Relaxed structures: Fm-3m AcH2(110) on Imma Zn2SnO4(010) [spinel (110)]

2 cells of AcH2(110) on 1 of Zn2SnO4(010), with [001] along [100]; the film is strained by +3.8% and +1.4% in the plane and −1.1% along its normal. The learned potential PET-MAD placed the film on the substrate, for up to three pairs of terminations. DFT then relaxed up to 6 Å on each side of the interface, with the rest of the substrate held and the rest of the film rigid, and the same atoms of each slab alone.

The strained slab of Fm-3m AcH2(110) alone (12 Ac and 24 H atoms), relaxed in r2SCAN+rVV10:
36
Lattice="5.9844 0 0 0 8.6596 0 0 0 23.04" pbc="T T F"
H 3.257 0.157 6.455
H 5.938 0.157 6.462
H 3.257 4.487 6.455
H 5.938 4.487 6.462
Ac 4.6 2.323 6.557
Ac 4.6 6.652 6.557
Ac 1.608 0.158 8.397
H 0.149 2.322 8.425
H 3.066 2.322 8.424
Ac 1.608 4.487 8.397
H 0.149 6.652 8.425
H 3.066 6.652 8.424
H 0.079 0.159 10.488
H 3.136 0.159 10.487
Ac 4.6 2.323 10.502
H 0.079 4.489 10.488
H 3.136 4.488 10.487
Ac 4.6 6.653 10.502
Ac 1.609 0.159 12.505
H 0.148 2.325 12.543
H 3.058 2.324 12.54
Ac 1.609 4.488 12.505
H 0.148 6.655 12.543
H 3.058 6.654 12.54
H 0.076 0.157 14.586
H 3.135 0.159 14.586
Ac 4.601 2.322 14.59
H 0.076 4.487 14.586
H 3.135 4.489 14.586
Ac 4.601 6.652 14.59
Ac 1.609 0.157 16.48
H 0.261 2.321 16.536
H 2.946 2.322 16.525
Ac 1.609 4.487 16.48
H 0.261 6.651 16.536
H 2.946 6.652 16.525

The interface (12 Ac, 24 H, 64 O, 16 Sn and 32 Zn atoms), relaxed in r2SCAN+rVV10:
148
Lattice="5.9844 0 0 0 8.6596 0 0 0 50.4" pbc="T T F"
O 0.005 2.157 7.422
O 2.995 2.173 7.418
O 2.994 6.004 7.512
O 0.005 6.984 7.515
Sn 0.003 0.271 7.659
Sn 2.993 4.059 7.658
Zn 1.502 6.497 8.898
Zn 4.493 6.492 8.896
O 1.439 0.024 9.136
O 4.549 0.022 9.133
O 1.557 4.306 9.133
O 4.429 4.306 9.134
Zn 2.995 1.258 9.151
Zn 0.001 3.07 9.154
O 2.991 6.412 10.45
O 5.983 6.577 10.45
Sn 2.993 4.396 10.674
Sn 0 8.593 10.674
O 0 1.984 10.789
O 2.993 2.345 10.786
Zn 1.499 2.163 12.204
Zn 4.491 2.166 12.205
O 1.59 4.351 12.214
O 4.395 4.352 12.215
Zn 0.001 5.582 12.174
Zn 2.993 7.408 12.174
O 1.402 8.638 12.214
O 4.583 8.639 12.214
O 0 2.038 13.657
O 2.992 2.292 13.657
Sn 0 0 13.762
Sn 2.992 4.33 13.762
O 2.992 6.368 13.868
O 0 6.622 13.868
Zn 2.992 1.222 15.321
Zn 0 3.108 15.321
O 1.593 4.335 15.321
O 4.391 4.335 15.321
Zn 1.496 6.495 15.321
Zn 4.488 6.495 15.321
O 1.399 8.654 15.321
O 4.585 8.654 15.321
O 2.992 6.368 16.775
O 0 6.622 16.775
Sn 0 0 16.88
Sn 2.992 4.33 16.88
O 0 2.038 16.986
O 2.992 2.292 16.986
O 1.399 0.006 18.439
O 4.585 0.006 18.439
Zn 1.496 2.165 18.439
Zn 4.488 2.165 18.439
O 1.593 4.324 18.439
O 4.391 4.324 18.439
Zn 0 5.552 18.439
Zn 2.992 7.438 18.439
O 0 2.038 19.893
O 2.992 2.292 19.893
Sn 0 0 19.998
Sn 2.992 4.33 19.998
O 2.992 6.368 20.104
O 0 6.622 20.104
Zn 2.992 1.222 21.557
Zn 0 3.108 21.557
O 1.593 4.335 21.557
O 4.391 4.335 21.557
Zn 1.496 6.495 21.557
Zn 4.488 6.495 21.557
O 1.399 8.654 21.557
O 4.585 8.654 21.557
O 2.992 6.368 23.011
O 0 6.622 23.011
Sn 0 0 23.116
Sn 2.992 4.33 23.116
O 0 2.038 23.222
O 2.992 2.292 23.222
O 1.399 0.006 24.675
O 4.585 0.006 24.675
Zn 1.496 2.165 24.675
Zn 4.488 2.165 24.675
O 1.593 4.324 24.675
O 4.391 4.324 24.675
Zn 0 5.552 24.675
Zn 2.992 7.438 24.675
O 2.992 2.296 26.121
O 0 2.04 26.163
Sn 2.992 4.33 26.217
Sn 0 0.018 26.256
O 2.992 6.364 26.322
O 0 6.633 26.343
Zn 1.465 6.451 27.718
Zn 4.519 6.451 27.718
Zn 2.992 1.295 27.75
Zn 0 3.107 27.802
O 1.597 4.306 27.8
O 4.387 4.306 27.801
O 1.41 0.014 27.889
O 4.574 0.014 27.888
O 2.991 6.344 29.096
O -0.001 6.635 29.241
Sn 2.992 4.336 29.368
O 2.991 2.278 29.547
Sn 5.984 8.654 29.495
O 5.984 2.075 29.559
Zn 2.991 8.103 29.728
Zn 5.984 5.364 30.648
O 1.527 0.076 30.848
O 4.455 0.076 30.848
Zn 1.451 2.228 30.903
Zn 4.531 2.227 30.903
O 1.589 4.329 30.878
O 4.394 4.329 30.879
H 1.593 2.196 32.622
H 4.389 2.196 32.622
Ac 2.991 4.507 32.938
Ac 2.991 8.584 32.874
H 1.584 6.528 33.027
H 4.397 6.528 33.027
H 1.4 0.059 34.889
H 4.581 0.059 34.889
Ac 5.982 2.22 34.916
H 1.391 4.367 34.937
H 4.59 4.367 34.937
Ac 5.982 6.53 34.961
H 1.495 2.212 36.941
H 4.486 2.212 36.941
Ac 2.99 0.065 36.957
Ac 2.99 4.361 36.976
H 1.55 6.545 36.995
H 4.431 6.545 36.996
H 1.449 0.051 39.035
H 4.522 0.052 39.038
Ac -0.001 2.215 39.001
H 1.449 4.38 39.035
H 4.522 4.381 39.038
Ac -0.001 6.545 39.001
Ac 2.991 0.049 41.085
H 1.525 2.216 41.082
H 4.451 2.213 41.081
Ac 2.991 4.378 41.085
H 1.525 6.546 41.082
H 4.451 6.543 41.081
H 1.336 0.049 43.02
H 4.635 0.048 43.031
Ac 0 2.213 42.976
H 1.336 4.378 43.02
H 4.635 4.377 43.031
Ac 0 6.543 42.976
